Relaxed structures: P42/mnm SnO2(110) on R-3m CuInO2(01-12)

2 cells of SnO2(110) on 2 of CuInO2(01-12), with [001] along [01-1-1]; the film is strained by −1.8% and −5.0% in the plane and +2.0% along its normal. The learned potential PET-MAD placed the film on the substrate, for up to three pairs of terminations. DFT then relaxed up to 6 Å on each side of the interface, with the rest of the substrate held and the rest of the film rigid, and the same atoms of each slab alone.

The interface (18 Cu, 18 In, 84 O and 24 Sn atoms), relaxed in r2SCAN+rVV10:
144
Lattice="0 6.0915 0 -6.5986 0 0 0 0 57.6" pbc="T T F"
O -3.299 0.641 6.9
O 0 0.641 6.9
In -4.949 1.771 7.501
In -1.65 1.771 7.501
Cu -3.299 5.005 7.497
Cu 0 5.005 7.497
O -6.598 3.211 7.923
O -3.299 3.211 7.923
O -4.949 1.597 9.649
O -1.65 1.597 9.649
In -3.3 2.924 10.112
In 0 2.924 10.112
Cu -4.947 5.954 10.212
Cu -1.647 5.954 10.212
O -4.949 4.205 10.706
O -1.65 4.205 10.706
O -3.299 2.47 12.259
O 0 2.47 12.259
Cu -3.299 0.731 12.832
Cu 0 0.731 12.832
In -4.949 3.776 12.832
In -1.65 3.776 12.832
O -3.299 5.083 13.405
O 0 5.083 13.405
O -4.949 3.364 14.973
O -1.65 3.364 14.973
Cu -4.949 1.624 15.546
Cu -1.65 1.624 15.546
In -3.299 4.67 15.546
In 0 4.67 15.546
O -4.949 5.976 16.118
O -1.65 5.976 16.118
O -3.299 4.257 17.687
O 0 4.257 17.687
Cu -3.299 2.518 18.26
Cu 0 2.518 18.26
In -4.949 5.563 18.26
In -1.65 5.563 18.26
O -3.299 0.778 18.832
O 0 0.778 18.832
O -4.949 5.151 20.401
O -1.65 5.151 20.401
In -3.299 0.365 20.974
In 0 0.365 20.974
Cu -4.949 3.411 20.974
Cu -1.65 3.411 20.974
O -4.949 1.672 21.546
O -1.65 1.672 21.546
O -3.299 6.044 23.115
O 0 6.044 23.115
In -4.949 1.259 23.688
In -1.65 1.259 23.688
Cu -3.299 4.304 23.688
Cu 0 4.304 23.688
O -3.299 2.565 24.26
O 0 2.565 24.26
O -4.966 0.862 25.833
O -1.615 0.863 25.837
Cu -4.875 5.188 26.245
Cu -1.71 5.194 26.275
In -3.284 2.076 26.416
In -6.593 2.242 26.387
O -4.83 3.455 26.796
O -1.749 3.472 26.857
O -6.582 2.143 28.549
O -6.515 4.74 28.591
O -3.276 1.969 28.751
Cu -6.555 0.376 28.906
In -4.951 3.423 28.946
In -1.601 3.494 29.021
Cu -3.361 0.254 29.439
O -3.394 4.509 29.985
O -0.623 0.869 30.893
O -0.691 3.896 30.934
O -5.002 2.498 31.705
O -5.05 5.501 31.98
Sn -3.692 4.023 32.12
Sn -0.439 2.384 32.199
Sn -0.476 5.463 32.189
Sn -3.8 0.95 32.267
O -2.49 2.439 32.273
O -2.477 5.555 32.475
O -0.331 3.934 33.549
O -0.282 0.909 33.578
O -3.894 3.965 34.224
O -3.939 0.961 34.274
O -1.812 2.448 35.536
O -1.812 5.505 35.537
Sn -0.49 0.932 35.626
Sn -3.818 2.471 35.628
Sn -0.505 3.975 35.608
Sn -3.818 5.497 35.602
O -5.813 2.462 35.71
O -5.811 5.491 35.693
O -3.803 0.936 36.961
O -3.803 3.982 36.961
O -0.494 0.935 37.682
O -0.494 3.981 37.682
Sn -3.796 0.938 39.037
O -5.09 2.455 39.039
O -2.502 2.467 39.03
Sn -0.497 2.459 39.037
Sn -3.796 3.983 39.037
O -5.09 5.501 39.039
O -2.502 5.513 39.03
Sn -0.497 5.505 39.037
O -0.503 0.936 40.39
O -0.503 3.982 40.39
O -3.793 0.935 41.111
O -3.793 3.981 41.111
Sn -0.497 0.938 42.465
O -5.801 2.467 42.458
Sn -3.796 2.459 42.465
O -1.791 2.455 42.467
Sn -0.497 3.983 42.465
O -5.801 5.513 42.458
Sn -3.796 5.505 42.465
O -1.791 5.501 42.467
O -3.803 0.936 43.818
O -3.803 3.982 43.818
O -0.494 0.935 44.539
O -0.494 3.981 44.539
O -2.505 2.458 45.821
Sn -0.51 2.458 45.838
O -2.505 5.503 45.821
Sn -0.51 5.504 45.838
Sn -3.794 0.935 45.954
O -5.109 2.457 45.963
Sn -3.794 3.98 45.954
O -5.109 5.503 45.963
O -0.585 0.936 47.192
O -0.585 3.982 47.192
O -3.658 0.935 48.017
O -3.658 3.98 48.017
Sn -0.493 0.936 49.18
Sn -0.493 3.982 49.18
O -5.82 2.459 49.294
O -5.82 5.505 49.294
Sn -3.769 2.458 49.497
Sn -3.769 5.504 49.497
O -1.694 2.459 49.653
O -1.694 5.505 49.653
O -3.874 0.936 50.715
O -3.874 3.982 50.715

The strained slab of P42/mnm SnO2(110) alone (48 O and 24 Sn atoms), relaxed in r2SCAN+rVV10:
72
Lattice="0 6.0915 0 -6.5986 0 0 0 0 33.6" pbc="T T F"
O -0.577 0.965 6.832
O -0.577 4.011 6.833
O -4.969 2.489 7.897
O -4.969 5.535 7.897
Sn -0.448 2.488 8.047
Sn -0.448 5.534 8.047
O -2.497 2.489 8.281
O -2.497 5.534 8.281
Sn -3.766 0.966 8.37
Sn -3.767 4.012 8.37
O -0.328 0.965 9.533
O -0.328 4.011 9.533
O -3.86 0.967 10.355
O -3.86 4.013 10.355
Sn -0.468 0.967 11.589
O -1.787 2.49 11.6
Sn -0.468 4.013 11.589
O -1.787 5.535 11.6
O -5.779 2.49 11.725
Sn -3.785 2.49 11.713
O -5.779 5.536 11.725
Sn -3.785 5.536 11.713
O -3.776 0.967 13.012
O -3.776 4.013 13.012
O -0.467 0.966 13.733
O -0.467 4.012 13.733
Sn -3.769 0.969 15.087
O -5.064 2.486 15.089
O -2.475 2.498 15.081
Sn -0.47 2.49 15.088
Sn -3.769 4.014 15.087
O -5.064 5.532 15.089
O -2.475 5.543 15.081
Sn -0.47 5.536 15.088
O -0.476 0.967 16.441
O -0.476 4.013 16.441
O -3.767 0.966 17.161
O -3.767 4.012 17.161
Sn -0.47 0.969 18.516
O -5.774 2.498 18.509
Sn -3.769 2.49 18.516
O -1.764 2.486 18.518
Sn -0.47 4.014 18.516
O -5.774 5.543 18.509
Sn -3.769 5.536 18.516
O -1.764 5.532 18.518
O -3.776 0.967 19.869
O -3.776 4.013 19.869
O -0.467 0.966 20.59
O -0.467 4.012 20.59
O -2.478 2.489 21.872
Sn -0.483 2.489 21.888
O -2.478 5.534 21.872
Sn -0.483 5.535 21.888
Sn -3.767 0.966 22.004
O -5.082 2.488 22.014
Sn -3.767 4.011 22.004
O -5.082 5.534 22.014
O -0.558 0.967 23.242
O -0.558 4.013 23.242
O -3.631 0.965 24.068
O -3.631 4.011 24.068
Sn -0.466 0.967 25.231
Sn -0.466 4.013 25.231
O -5.793 2.49 25.344
O -5.793 5.536 25.344
Sn -3.742 2.489 25.548
Sn -3.742 5.535 25.548
O -1.667 2.49 25.704
O -1.667 5.535 25.704
O -3.847 0.967 26.766
O -3.847 4.013 26.766
